Relaxed point defects in Ca2Sn2O5Cl2 (I4/mmm)

Each is one defect in a periodic cell, named by the atoms that it adds and removes. Nearby atoms may have rearranged, and its site needn't be the most stable one. Unless it was free, the lattice is the bulk crystal's, which may come from another functional.

O in place of one Sn atom (Ca18Cl18O46Sn17, charge +2), loosely relaxed in r2SCAN+rVV10:
99
Lattice="11.5494 0 0 0 11.5494 0 5.7747 5.7747 12.2502" pbc="T T T"
O 4.206 0.058 0.015
O 7.823 0.054 0.009
O 11.438 7.466 0.013
O 3.814 7.646 0.015
O 7.571 7.573 0.006
O 11.154 1.064 0.063
O 11.33 0.673 1.38
Sn 11.545 4.022 1.761
Sn 3.802 3.802 1.892
Sn 7.718 3.799 1.881
Sn 3.875 7.624 1.928
Sn 7.704 7.656 1.915
Sn 11.587 7.706 1.907
Sn 3.913 11.479 1.908
Sn 7.67 11.522 1.916
O 11.555 1.76 2.139
O 9.715 3.711 2.526
O 5.767 3.831 2.53
O 3.874 1.897 2.596
O 7.652 1.922 2.615
O 1.821 3.692 2.553
O 3.79 5.691 2.612
O 7.773 5.704 2.592
O 5.791 7.583 2.62
O 1.963 7.675 2.602
O 9.629 7.667 2.585
O 3.907 9.55 2.583
O 7.678 9.579 2.571
O 11.553 9.566 2.592
O 2.046 11.563 2.574
O 11.561 5.81 2.652
O 5.788 11.523 2.663
O 9.531 11.607 2.665
Ca 1.887 9.67 3.979
Ca 9.701 9.686 3.962
Ca 1.941 13.357 4.049
Ca 5.776 5.712 4.054
Ca 9.649 5.765 4.091
Ca 13.468 5.754 4.087
Ca 5.79 9.555 4.069
Ca 9.59 13.423 4.087
Ca 5.773 13.463 4.087
Cl 11.545 3.741 5.033
Cl 3.829 3.819 5.082
Cl 7.714 3.839 5.081
Cl 3.858 7.643 5.12
Cl 7.714 7.654 5.104
Cl 11.55 7.661 5.147
Cl 7.695 11.535 5.128
Cl 11.554 11.608 5.112
Cl 3.887 11.532 5.153
Cl 5.783 9.576 7.138
Cl 9.634 9.612 7.128
Cl 13.464 9.61 7.123
Cl 5.797 5.723 7.226
Cl 9.589 5.724 7.182
Cl 13.481 5.72 7.153
Cl 9.602 13.5 7.166
Cl 13.48 13.495 7.158
Cl 5.787 13.557 7.181
Ca 7.705 7.687 8.212
Ca 11.543 7.696 8.181
Ca 15.378 7.691 8.185
Ca 11.542 11.541 8.18
Ca 7.712 11.559 8.174
Ca 15.379 11.556 8.163
Ca 11.545 15.38 8.23
Ca 7.691 15.405 8.32
Ca 15.388 15.393 8.272
O 5.769 11.558 9.536
O 11.553 5.772 9.618
O 9.619 7.681 9.641
O 13.466 7.693 9.635
O 7.7 9.616 9.596
O 15.395 9.622 9.611
O 9.617 11.542 9.639
O 13.467 11.538 9.629
O 15.388 5.785 9.706
O 5.763 7.706 9.676
O 11.543 9.616 9.66
O 7.687 13.473 9.688
O 11.541 13.462 9.65
O 15.394 13.465 9.669
O 9.618 15.401 9.709
O 13.468 15.392 9.705
O 7.676 5.787 9.863
O 5.755 15.421 9.874
Sn 9.608 9.616 10.312
Sn 13.474 9.618 10.315
Sn 5.771 9.661 10.257
Sn 13.464 13.45 10.345
Sn 5.729 5.822 10.395
Sn 9.662 5.78 10.374
Sn 13.443 5.781 10.351
Sn 5.764 13.419 10.361
Sn 9.625 13.452 10.352
O 5.997 9.989 12.139
O 9.618 9.591 12.23
O 13.696 9.6 12.226

O in place of one Sn atom (Ca18Cl18O46Sn17, charge -2), loosely relaxed in r2SCAN+rVV10:
99
Lattice="11.5494 0 0 0 11.5494 0 5.7747 5.7747 12.2502" pbc="T T T"
O 3.96 0.049 0.045
O 7.314 0.015 0.008
O 3.935 7.516 0.005
O 11.51 7.483 0.025
O 10.884 0.681 0.079
O 11.959 0.904 1.125
Sn 11.568 3.927 1.76
Sn 3.864 3.813 1.881
Sn 7.717 3.818 1.875
Sn 3.879 7.619 1.929
Sn 7.684 7.608 1.918
Sn 11.558 7.677 1.944
Sn 7.667 11.49 1.908
Sn 3.902 11.514 1.97
O 11.434 1.847 2.056
O 7.66 1.933 2.53
O 1.898 3.76 2.51
O 9.685 3.795 2.508
O 5.793 3.865 2.54
O 7.6 9.516 2.538
O 3.933 1.947 2.591
O 3.834 5.69 2.618
O 7.729 5.692 2.621
O 11.568 5.754 2.616
O 5.78 7.549 2.639
O 1.982 7.602 2.577
O 9.583 7.594 2.568
O 3.952 9.532 2.559
O 11.561 9.449 2.717
O 5.793 11.522 2.703
O 9.445 11.476 2.665
O 2.129 11.538 2.756
Ca 9.669 13.309 3.794
Ca 9.687 9.646 3.855
Ca 1.866 9.659 3.875
Ca 1.933 13.361 3.906
Ca 5.81 1.931 4.008
Ca 1.929 5.716 4.004
Ca 5.787 5.69 4.033
Ca 9.64 5.712 3.999
Ca 5.789 9.553 4.031
Cl 11.55 3.715 5.006
Cl 3.848 3.82 5.113
Cl 7.732 3.807 5.089
Cl 7.707 7.635 5.148
Cl 11.544 7.53 5.22
Cl 3.858 7.631 5.152
Cl 7.653 11.582 5.231
Cl 11.544 11.612 5.154
Cl 3.948 11.589 5.252
Cl 9.634 9.606 7.137
Cl 13.472 9.607 7.131
Cl 5.787 5.727 7.243
Cl 9.57 5.7 7.219
Cl 13.506 5.704 7.199
Cl 5.782 9.571 7.163
Cl 13.491 13.545 7.2
Cl 9.603 13.553 7.224
Cl 5.788 13.624 7.255
Ca 7.706 7.687 8.235
Ca 11.546 7.699 8.19
Ca 15.388 7.695 8.224
Ca 7.711 11.594 8.175
Ca 11.542 11.576 8.162
Ca 15.39 11.59 8.174
Ca 11.545 15.404 8.272
Ca 7.676 15.443 8.39
Ca 15.412 15.435 8.354
O 5.774 11.584 9.542
O 11.547 5.794 9.618
O 5.778 7.731 9.629
O 9.631 7.707 9.644
O 13.464 7.715 9.648
O 7.712 9.643 9.591
O 11.548 9.644 9.615
O 15.393 9.646 9.607
O 9.623 11.566 9.609
O 13.468 11.565 9.591
O 11.545 13.482 9.646
O 7.693 13.493 9.719
O 15.396 13.485 9.697
O 13.472 15.412 9.74
O 7.676 5.823 9.846
O 15.39 5.818 9.757
O 9.625 15.421 9.755
O 5.762 15.464 9.9
Sn 5.777 9.673 10.239
Sn 9.625 9.647 10.289
Sn 13.469 9.652 10.288
Sn 9.634 13.466 10.35
Sn 13.46 13.461 10.342
Sn 9.658 5.811 10.39
Sn 13.444 5.806 10.377
Sn 5.766 13.456 10.378
Sn 5.745 5.882 10.509
O 5.951 9.972 12.121
O 9.685 9.613 12.206
O 13.59 9.697 12.202
O 13.359 13.287 12.246

O in place of one Sn atom (Ca18Cl18O46Sn17, charge -4), loosely relaxed in r2SCAN+rVV10:
99
Lattice="11.5494 0 0 0 11.5494 0 5.7747 5.7747 12.2502" pbc="T T T"
O 0.103 10.937 0.168
Sn 3.887 7.747 1.829
Sn 7.651 7.745 1.831
Sn 3.872 3.978 1.877
Sn 7.67 3.974 1.883
Sn 11.546 3.982 1.89
Sn 11.543 7.758 1.861
Sn 3.89 11.648 1.854
Sn 7.636 11.65 1.857
O 9.571 7.744 2.398
O 1.966 7.753 2.395
O 3.955 9.655 2.442
O 7.578 9.656 2.443
O 3.937 2.073 2.487
O 7.601 2.071 2.501
O 1.97 4.023 2.511
O 9.573 4.021 2.515
O 11.534 9.709 2.483
O 11.547 2.184 2.599
O 5.769 4.01 2.589
O 3.874 5.873 2.603
O 7.663 5.87 2.606
O 5.769 7.712 2.589
O 9.408 11.647 2.618
O 2.134 11.653 2.65
O 11.545 5.869 2.658
O 5.764 11.644 2.65
Ca 1.833 1.945 3.777
Ca 9.709 1.934 3.765
O 11.539 8.768 3.786
Ca 1.953 9.821 3.794
Ca 9.58 9.825 3.789
Ca 5.764 9.674 3.942
Ca 5.765 2.028 3.976
Ca 1.927 5.875 3.968
Ca 5.77 5.861 4.033
Ca 9.617 5.878 3.973
Cl 3.848 3.908 5.086
Cl 7.689 3.907 5.088
Cl 3.824 7.772 5.077
Cl 7.715 7.777 5.077
Cl 11.548 3.88 5.206
Cl 3.936 11.561 5.201
Cl 7.613 11.558 5.192
Cl 11.546 11.649 5.154
Cl 11.566 7.167 5.571
Cl 9.617 9.582 7.142
Cl 13.492 9.585 7.147
Cl 5.777 13.537 7.142
Cl 5.774 5.818 7.163
Cl 5.779 9.529 7.212
Cl 9.561 13.514 7.157
Cl 13.544 13.517 7.158
Cl 9.436 5.717 7.261
Cl 13.674 5.714 7.281
Ca 11.557 11.538 8.088
Ca 11.55 3.862 8.157
Ca 11.554 7.699 8.236
Ca 3.863 11.548 8.169
Ca 7.694 11.549 8.169
Ca 7.659 7.657 8.337
Ca 15.452 7.655 8.347
Ca 7.667 15.411 8.285
Ca 15.441 15.412 8.295
O 9.64 11.544 9.543
O 11.555 13.453 9.519
O 11.551 5.77 9.553
O 11.556 9.642 9.603
O 13.472 11.543 9.55
O 5.778 11.563 9.555
O 5.779 15.366 9.625
O 7.696 5.761 9.736
O 9.629 7.716 9.679
O 13.48 7.714 9.677
O 7.707 9.645 9.656
O 15.404 9.641 9.66
O 7.715 13.451 9.672
O 15.392 13.453 9.671
O 9.65 15.384 9.673
O 13.454 15.385 9.677
O 15.416 5.759 9.767
O 5.782 7.68 9.82
Sn 9.643 5.768 10.315
Sn 13.458 5.769 10.316
Sn 5.782 9.661 10.331
Sn 9.643 9.655 10.291
Sn 13.468 9.652 10.294
Sn 9.658 13.446 10.263
Sn 13.45 13.447 10.265
Sn 5.779 13.468 10.338
Sn 5.787 5.703 10.626
O 9.953 5.871 12.199
O 13.147 5.882 12.199
O 9.696 9.84 12.199
O 13.394 9.811 12.204
O 5.772 9.931 12.22
O 5.762 13.115 12.221
O 9.835 13.344 12.168
O 13.269 13.343 12.169

O in place of one Sn atom (Ca18Cl18O46Sn17, charge -6), loosely relaxed in r2SCAN+rVV10:
99
Lattice="11.5494 0 0 0 11.5494 0 5.7747 5.7747 12.2502" pbc="T T T"
Sn 11.549 7.729 1.507
Sn 11.549 4.056 1.831
Sn 3.909 7.788 1.816
Sn 7.647 7.788 1.819
Sn 3.893 4.027 1.891
Sn 7.662 4.026 1.893
Sn 3.901 11.685 1.869
Sn 7.644 11.68 1.871
O 1.959 7.757 2.214
O 9.594 7.762 2.231
O 3.946 2.109 2.49
O 7.603 2.105 2.483
O 1.983 4.089 2.455
O 9.568 4.082 2.471
O 11.554 9.572 2.505
O 3.954 9.697 2.454
O 7.592 9.695 2.463
O 2.075 11.691 2.5
O 9.47 11.684 2.501
O 5.777 4.042 2.632
O 3.908 5.923 2.606
O 7.648 5.922 2.608
O 11.548 5.918 2.638
O 5.777 7.776 2.613
O 11.552 2.298 2.666
O 5.772 11.682 2.675
Ca 1.84 1.987 3.74
Ca 9.713 1.98 3.736
Ca 1.909 9.843 3.707
Ca 9.646 9.836 3.706
O 11.556 8.693 3.775
Ca 1.886 5.987 3.895
Ca 9.664 5.981 3.903
Ca 5.776 2.076 4.005
Ca 5.773 9.715 3.981
Ca 5.778 5.913 4.062
Cl 3.819 3.96 5.043
Cl 7.726 3.956 5.046
Cl 3.764 7.835 5.012
Cl 7.781 7.832 5.019
Cl 3.866 11.628 5.121
Cl 7.68 11.628 5.122
Cl 11.55 11.674 5.114
Cl 11.551 3.924 5.236
Cl 11.549 7.152 5.648
Cl 5.773 5.862 7.12
Cl 5.774 9.64 7.066
Cl 5.774 13.575 7.077
Cl 9.606 9.63 7.151
Cl 13.494 9.626 7.15
Cl 9.531 13.554 7.159
Cl 13.569 13.554 7.154
Cl 9.381 5.753 7.303
Cl 13.72 5.756 7.307
Ca 11.55 11.577 8.073
Ca 11.549 3.905 8.151
Ca 7.681 11.607 8.211
Ca 15.414 11.607 8.205
Ca 11.552 7.747 8.259
Ca 15.476 15.45 8.406
Ca 7.625 15.452 8.408
Ca 7.594 7.667 8.493
Ca 15.506 7.665 8.495
O 5.773 11.605 9.491
O 9.681 11.592 9.547
O 13.42 11.592 9.543
O 11.55 13.493 9.479
O 11.55 5.815 9.55
O 11.552 9.682 9.589
O 5.776 15.334 9.628
O 9.641 7.764 9.728
O 13.461 7.761 9.738
O 5.776 7.91 9.674
O 7.743 9.759 9.721
O 15.355 9.756 9.709
O 9.684 15.409 9.684
O 13.416 15.407 9.68
O 7.712 13.462 9.786
O 15.385 13.46 9.775
O 7.711 5.748 9.888
O 15.391 5.743 9.893
Sn 9.65 5.8 10.329
Sn 13.45 5.796 10.33
Sn 9.657 9.709 10.308
Sn 13.446 9.71 10.308
Sn 9.672 13.482 10.269
Sn 13.429 13.481 10.268
Sn 5.772 9.767 10.374
Sn 5.77 13.453 10.589
Sn 5.771 5.382 11.097
O 5.748 14.779 12.141
O 13.091 5.819 12.22
O 10.013 5.874 12.218
O 17.296 9.272 12.232
O 9.83 9.887 12.216
O 13.284 9.882 12.217
O 5.787 12.186 12.182
O 9.977 13.413 12.165
O 13.164 13.375 12.168

O in place of one Sn atom (Ca18Cl18O46Sn17, charge +1, atomic moments summing to 0.9 μB), loosely relaxed in r2SCAN+rVV10:
99
Lattice="11.5494 0 0 0 11.5494 0 5.7747 5.7747 12.2502" pbc="T T T"
O 4.069 0.016 0.01
O 3.757 7.621 0.025
O 7.597 7.586 0.021
O 11.415 7.796 0.029
O 7.841 11.557 0.019
O 11.522 0.724 1.182
Sn 11.544 4.02 1.743
Sn 3.809 3.766 1.904
Sn 7.729 3.763 1.903
Sn 3.84 7.626 1.941
Sn 7.704 7.621 1.936
Sn 11.541 7.762 1.944
Sn 3.909 11.458 1.914
Sn 7.667 11.458 1.922
O 11.549 1.757 2.049
O 1.816 3.692 2.542
O 9.728 3.701 2.541
O 5.77 3.771 2.529
O 3.829 1.852 2.618
O 7.73 1.853 2.62
O 3.768 5.676 2.591
O 7.765 5.672 2.596
O 11.55 5.823 2.609
O 5.771 7.562 2.606
O 1.921 7.703 2.619
O 9.613 7.675 2.632
O 3.89 9.549 2.6
O 7.659 9.544 2.598
O 5.786 11.508 2.647
O 2.033 11.556 2.646
O 11.52 9.642 2.684
O 9.53 11.509 2.755
Ca 5.77 5.677 3.993
Ca 9.644 5.74 4.042
Ca 13.448 5.752 4.041
Ca 13.437 9.648 4.025
Ca 5.779 13.434 4.048
Ca 5.774 9.537 4.052
Ca 9.65 9.602 4.076
Ca 1.929 13.389 4.069
Ca 9.63 13.411 4.085
Cl 11.551 3.744 5.026
Cl 3.821 3.812 5.062
Cl 7.723 3.809 5.065
Cl 3.846 7.628 5.107
Cl 7.692 7.623 5.117
Cl 3.872 11.534 5.149
Cl 7.688 11.533 5.143
Cl 11.561 11.627 5.145
Cl 11.549 7.639 5.157
Cl 5.778 9.599 7.121
Cl 9.642 9.614 7.136
Cl 13.459 9.613 7.132
Cl 5.788 5.715 7.198
Cl 9.616 5.715 7.171
Cl 13.476 5.717 7.151
Cl 5.781 13.548 7.168
Cl 9.616 13.503 7.174
Cl 13.483 13.503 7.171
Ca 7.719 7.699 8.201
Ca 11.556 7.699 8.226
Ca 15.375 7.705 8.189
Ca 7.71 11.568 8.213
Ca 11.551 11.553 8.238
Ca 15.385 11.565 8.203
Ca 7.7 15.396 8.308
Ca 11.554 15.385 8.274
Ca 15.394 15.392 8.286
O 5.771 7.726 9.589
O 9.627 7.69 9.635
O 13.474 7.695 9.647
O 7.705 9.619 9.61
O 15.397 9.623 9.614
O 5.773 11.572 9.56
O 11.56 5.776 9.652
O 15.394 5.796 9.688
O 11.55 9.622 9.678
O 9.621 11.546 9.658
O 13.477 11.545 9.653
O 7.69 13.477 9.692
O 11.547 13.472 9.681
O 15.402 13.474 9.676
O 9.62 15.403 9.707
O 13.48 15.4 9.711
O 7.695 5.797 9.769
O 5.771 15.431 9.808
Sn 5.756 5.836 10.304
Sn 9.653 5.785 10.349
Sn 9.615 9.619 10.32
Sn 13.484 9.622 10.326
Sn 5.774 9.657 10.251
Sn 13.462 5.785 10.353
Sn 5.769 13.442 10.372
Sn 9.624 13.462 10.361
Sn 13.477 13.46 10.359
O 17.201 6.975 12.124
O 5.86 10.139 12.122
O 9.555 9.516 12.239
O 13.654 9.542 12.241

O in place of one Sn atom (Ca18Cl18O46Sn17, charge -1, atomic moments summing to 0.9 μB), loosely relaxed in r2SCAN+rVV10:
99
Lattice="11.5494 0 0 0 11.5494 0 5.7747 5.7747 12.2502" pbc="T T T"
O 7.39 0.024 0.016
O 3.874 0.07 0.043
O 11.51 7.408 0.019
O 3.911 7.545 0.015
O 7.622 7.557 0.008
O 10.971 0.63 0.089
O 12.02 0.946 1.036
Sn 11.557 3.98 1.791
Sn 3.85 3.822 1.888
Sn 7.718 3.823 1.882
Sn 3.869 7.637 1.937
Sn 7.697 7.636 1.93
Sn 11.557 7.711 1.927
Sn 7.666 11.52 1.925
O 11.482 1.768 1.999
Sn 3.881 11.527 1.971
O 1.863 3.748 2.534
O 9.707 3.749 2.536
O 5.787 3.879 2.534
O 7.653 1.948 2.572
O 3.917 1.959 2.608
O 3.813 5.699 2.617
O 7.755 5.7 2.613
O 11.555 5.794 2.629
O 1.97 7.622 2.589
O 5.783 7.572 2.625
O 9.592 7.627 2.588
O 11.564 9.508 2.639
O 3.932 9.553 2.57
O 7.63 9.556 2.559
O 5.78 11.539 2.684
O 9.47 11.547 2.676
O 2.088 11.57 2.739
Ca 1.85 9.672 3.87
Ca 9.72 9.668 3.854
Ca 9.599 13.347 3.937
Ca 5.789 1.943 4.021
Ca 1.926 5.747 4.026
Ca 5.784 5.707 4.02
Ca 9.637 5.748 4.026
Ca 5.785 9.568 4.032
Ca 1.963 13.372 3.982
Cl 11.548 3.723 5.004
Cl 3.846 3.837 5.116
Cl 7.721 3.826 5.097
Cl 3.862 7.639 5.146
Cl 7.699 7.64 5.143
Cl 11.542 11.615 5.144
Cl 11.547 7.584 5.201
Cl 3.928 11.573 5.227
Cl 7.654 11.572 5.208
Cl 9.636 9.611 7.139
Cl 13.468 9.612 7.133
Cl 9.589 5.703 7.198
Cl 13.493 5.707 7.188
Cl 5.782 9.574 7.16
Cl 9.609 13.533 7.204
Cl 13.486 13.524 7.188
Cl 5.785 13.594 7.233
Cl 5.783 5.721 7.255
Ca 7.717 7.692 8.217
Ca 11.545 7.699 8.197
Ca 15.379 7.694 8.209
Ca 7.713 11.579 8.183
Ca 11.545 11.56 8.183
Ca 15.386 11.577 8.179
Ca 11.545 15.393 8.273
Ca 15.398 15.408 8.326
Ca 7.693 15.413 8.351
O 11.544 5.784 9.629
O 5.775 7.715 9.636
O 9.627 7.697 9.641
O 13.469 7.701 9.644
O 7.707 9.631 9.595
O 11.55 9.631 9.64
O 15.396 9.631 9.604
O 5.773 11.568 9.553
O 9.622 11.555 9.621
O 13.472 11.554 9.613
O 7.694 13.48 9.708
O 11.547 13.473 9.655
O 15.398 13.476 9.69
O 9.624 15.409 9.743
O 13.472 15.404 9.727
O 7.685 5.804 9.805
O 15.39 5.799 9.755
O 5.767 15.435 9.876
Sn 5.775 9.661 10.237
Sn 9.62 9.634 10.296
Sn 13.476 9.636 10.299
Sn 13.464 13.456 10.35
Sn 5.757 5.843 10.407
Sn 9.656 5.798 10.385
Sn 13.44 5.794 10.371
Sn 5.768 13.437 10.376
Sn 9.632 13.457 10.356
O 5.925 9.813 12.142
O 9.631 9.602 12.215
O 13.643 9.646 12.213

O in place of one Sn atom (Ca18Cl18O46Sn17, charge -3, atomic moments summing to 0.8 μB), loosely relaxed in r2SCAN+rVV10:
99
Lattice="11.5494 0 0 0 11.5494 0 5.7747 5.7747 12.2502" pbc="T T T"
O 11.539 11.483 0.217
Sn 3.886 7.725 1.847
Sn 7.658 7.723 1.848
Sn 3.874 3.946 1.882
Sn 7.674 3.944 1.885
Sn 11.55 3.945 1.893
Sn 11.545 7.71 1.925
Sn 3.899 11.626 1.857
Sn 7.649 11.622 1.863
O 1.971 7.722 2.433
O 9.572 7.72 2.442
O 3.927 2.04 2.503
O 7.62 2.038 2.503
O 1.973 3.99 2.518
O 9.576 3.989 2.518
O 3.953 9.639 2.459
O 7.59 9.635 2.463
O 11.541 9.691 2.485
O 2.082 11.613 2.517
O 9.461 11.609 2.535
O 11.547 2.142 2.57
O 5.774 3.967 2.587
O 3.882 5.843 2.601
O 7.664 5.842 2.603
O 5.772 7.698 2.597
O 5.773 11.621 2.631
O 11.548 5.826 2.673
Ca 1.83 1.897 3.746
Ca 9.717 1.896 3.75
O 11.547 8.78 3.787
Ca 1.957 9.821 3.788
Ca 9.583 9.816 3.8
Ca 5.773 2.005 3.973
Ca 1.938 5.836 3.991
Ca 5.774 5.831 4.027
Ca 9.611 5.834 3.992
Ca 5.771 9.658 3.951
Cl 3.86 3.893 5.095
Cl 7.689 3.891 5.094
Cl 3.837 7.753 5.091
Cl 7.708 7.751 5.097
Cl 11.553 11.647 5.144
Cl 11.548 3.849 5.204
Cl 3.911 11.578 5.158
Cl 7.627 11.577 5.163
Cl 11.55 7.14 5.569
Cl 9.616 9.599 7.126
Cl 13.493 9.597 7.132
Cl 5.778 5.8 7.205
Cl 5.775 9.561 7.188
Cl 5.776 13.549 7.179
Cl 9.559 13.512 7.168
Cl 13.547 13.515 7.169
Cl 9.417 5.71 7.285
Cl 13.688 5.711 7.289
Ca 11.552 3.853 8.143
Ca 11.556 11.552 8.093
Ca 11.555 7.716 8.21
Ca 3.849 11.552 8.167
Ca 7.703 11.553 8.165
Ca 7.675 7.693 8.292
Ca 15.428 7.691 8.295
Ca 7.665 15.404 8.299
Ca 15.437 15.405 8.299
O 11.554 5.775 9.525
O 11.554 13.47 9.536
O 11.554 9.645 9.594
O 5.777 11.562 9.552
O 9.635 11.552 9.557
O 13.471 11.551 9.562
O 9.627 7.719 9.654
O 13.48 7.718 9.662
O 7.703 9.645 9.654
O 15.404 9.644 9.66
O 7.703 13.458 9.677
O 15.402 13.459 9.673
O 5.777 15.396 9.741
O 9.636 15.396 9.674
O 13.469 15.395 9.674
O 7.689 5.781 9.787
O 15.417 5.78 9.787
O 5.778 7.712 9.773
Sn 9.67 5.782 10.299
Sn 13.437 5.779 10.301
Sn 5.78 9.681 10.339
Sn 9.644 9.657 10.291
Sn 13.463 9.657 10.293
Sn 5.777 13.439 10.345
Sn 9.656 13.454 10.271
Sn 13.451 13.455 10.274
Sn 5.778 5.773 10.487
O 13.196 5.846 12.194
O 9.919 5.863 12.19
O 9.692 9.77 12.201
O 13.398 9.767 12.204
O 5.781 10.002 12.224
O 17.311 13.305 12.248
O 9.797 13.368 12.178
O 13.306 13.363 12.18

O in place of one Sn atom (Ca18Cl18O46Sn17, charge -5, atomic moments summing to 0.8 μB), relaxed in r2SCAN+rVV10:
99
Lattice="11.5494 0 0 0 11.5494 0 5.7747 5.7747 12.2502" pbc="T T T"
Sn 11.55 7.822 1.523
Sn 3.909 7.811 1.81
Sn 7.643 7.812 1.811
Sn 3.888 4.036 1.898
Sn 7.667 4.035 1.9
Sn 11.55 4.068 1.872
Sn 3.903 11.693 1.885
Sn 7.641 11.689 1.886
O 1.956 7.81 2.205
O 9.596 7.813 2.212
O 3.944 2.119 2.503
O 7.606 2.116 2.499
O 1.982 4.093 2.491
O 9.569 4.09 2.499
O 11.552 9.637 2.5
O 3.959 9.709 2.473
O 7.586 9.707 2.48
O 2.074 11.697 2.501
O 9.472 11.693 2.5
O 5.777 4.058 2.634
O 3.893 5.942 2.594
O 7.66 5.941 2.593
O 11.549 5.956 2.608
O 5.776 7.783 2.605
O 11.551 2.289 2.652
O 5.772 11.696 2.684
Ca 1.837 1.987 3.747
Ca 9.715 1.983 3.744
Ca 1.92 9.861 3.727
Ca 9.632 9.858 3.726
O 11.553 8.722 3.754
Ca 1.882 6.013 3.878
Ca 9.667 6.01 3.881
Ca 5.776 2.087 4.009
Ca 5.772 9.717 3.985
Ca 5.778 5.93 4.051
Cl 3.766 7.833 5.025
Cl 7.781 7.832 5.029
Cl 3.824 3.977 5.077
Cl 7.724 3.973 5.078
Cl 3.867 11.606 5.138
Cl 7.68 11.607 5.138
Cl 11.55 11.667 5.126
Cl 11.549 3.936 5.24
Cl 11.547 7.165 5.639
Cl 5.776 5.872 7.138
Cl 5.775 9.593 7.126
Cl 5.775 13.523 7.061
Cl 9.609 9.605 7.178
Cl 13.493 9.602 7.177
Cl 9.543 13.528 7.153
Cl 13.558 13.529 7.151
Cl 9.377 5.778 7.354
Cl 13.723 5.781 7.353
Ca 11.549 3.894 8.146
Ca 11.551 11.55 8.086
Ca 7.682 11.581 8.213
Ca 15.415 11.581 8.21
Ca 11.552 7.719 8.273
Ca 7.657 15.399 8.293
Ca 15.443 15.4 8.293
Ca 7.585 7.655 8.493
Ca 15.516 7.653 8.496
O 5.774 11.591 9.523
O 11.551 13.486 9.478
O 5.776 15.313 9.479
O 11.55 5.793 9.573
O 11.551 9.638 9.613
O 9.672 11.572 9.561
O 13.429 11.572 9.56
O 13.433 15.401 9.65
O 9.605 7.721 9.748
O 7.733 9.72 9.704
O 15.367 9.719 9.698
O 15.39 13.469 9.749
O 9.667 15.401 9.654
O 13.496 7.719 9.756
O 5.776 7.815 9.764
O 7.71 13.469 9.754
O 7.656 5.683 9.949
O 15.446 5.681 9.95
Sn 9.646 5.765 10.346
Sn 13.454 5.762 10.347
Sn 9.648 9.681 10.314
Sn 13.454 9.683 10.316
Sn 9.669 13.472 10.261
Sn 13.433 13.473 10.261
Sn 5.774 9.726 10.361
Sn 5.774 13.482 10.529
Sn 5.776 5.275 10.903
O 5.771 14.963 12.037
O 9.992 5.836 12.23
O 13.111 5.792 12.232
O 17.306 9.406 12.246
O 9.795 9.875 12.22
O 13.306 9.862 12.222
O 5.777 12.368 12.186
O 9.957 13.44 12.157
O 13.166 13.42 12.158

Cl in place of one O atom (Ca18Cl19O44Sn18, charge +1), loosely relaxed in r2SCAN+rVV10:
99
Lattice="11.5494 0 0 0 11.5494 0 5.7747 5.7747 12.2502" pbc="T T T"
O 11.496 3.733 0.002
O 3.831 3.84 0
O 7.684 3.834 0
O 3.828 7.684 0.001
O 7.697 7.698 0.001
O 11.533 7.969 0.002
O 3.845 11.502 0.002
O 7.976 11.539 0.002
Sn 3.839 3.843 1.914
Sn 7.688 3.843 1.914
Sn 11.535 3.83 1.922
Sn 3.839 7.692 1.915
Sn 7.689 7.692 1.914
Sn 11.54 7.696 1.909
Sn 3.831 11.539 1.926
Sn 7.689 11.543 1.908
Sn 11.543 11.547 2.27
O 11.538 5.767 2.545
O 3.836 1.918 2.592
O 7.688 1.916 2.592
O 1.913 3.839 2.592
O 5.764 3.841 2.593
O 9.611 3.84 2.6
O 3.836 5.767 2.594
O 7.692 5.768 2.592
O 1.912 7.692 2.592
O 5.765 7.695 2.592
O 9.616 7.694 2.593
O 3.837 9.614 2.601
O 7.689 9.619 2.592
O 5.765 11.541 2.561
O 11.536 1.95 2.731
O 11.541 9.597 2.667
O 1.95 11.54 2.738
O 9.592 11.544 2.662
Ca 5.765 1.912 4.008
Ca 1.908 5.768 4.005
Ca 5.764 5.768 3.986
Ca 9.622 5.769 4.007
Ca 5.766 9.624 4.012
Ca 1.968 1.969 4.09
Ca 9.561 1.966 4.08
Ca 1.966 9.565 4.082
Ca 9.566 9.57 4.066
Cl 3.856 3.86 5.119
Cl 7.672 3.862 5.12
Cl 11.543 3.876 5.117
Cl 3.858 7.677 5.121
Cl 7.674 7.677 5.118
Cl 11.542 7.679 5.101
Cl 3.873 11.549 5.125
Cl 7.678 11.545 5.106
Cl 11.528 11.533 5.071
Cl 9.653 5.768 7.128
Cl 13.458 5.767 7.146
Cl 5.773 9.647 7.133
Cl 9.635 9.632 7.133
Cl 13.451 9.633 7.13
Cl 9.637 13.448 7.131
Cl 5.771 13.453 7.15
Cl 13.453 13.452 7.132
Cl 5.757 5.755 7.184
Ca 7.749 7.746 8.161
Ca 11.544 7.686 8.243
Ca 15.337 7.744 8.17
Ca 7.687 11.541 8.246
Ca 15.401 11.543 8.243
Ca 7.748 15.336 8.169
Ca 15.344 15.344 8.186
Ca 11.545 15.397 8.241
Ca 11.544 11.543 8.265
O 7.73 5.764 9.512
O 5.765 7.724 9.518
O 15.37 5.768 9.591
O 5.771 15.369 9.585
O 11.543 5.764 9.692
O 9.616 7.689 9.66
O 13.466 7.688 9.66
O 7.691 9.612 9.661
O 11.543 9.615 9.657
O 15.39 9.614 9.651
O 5.767 11.54 9.707
O 9.616 11.54 9.658
O 13.472 11.54 9.659
O 7.69 13.465 9.66
O 11.543 13.468 9.661
O 15.395 13.468 9.659
O 9.616 15.387 9.652
O 13.469 15.392 9.66
Sn 5.773 5.771 9.98
Sn 9.609 5.762 10.329
Sn 13.466 5.765 10.346
Sn 5.764 9.603 10.331
Sn 9.618 9.615 10.337
Sn 13.467 9.615 10.337
Sn 5.768 13.469 10.345
Sn 9.617 13.464 10.337
Sn 13.467 13.464 10.338
Cl 6.376 6.229 12.247
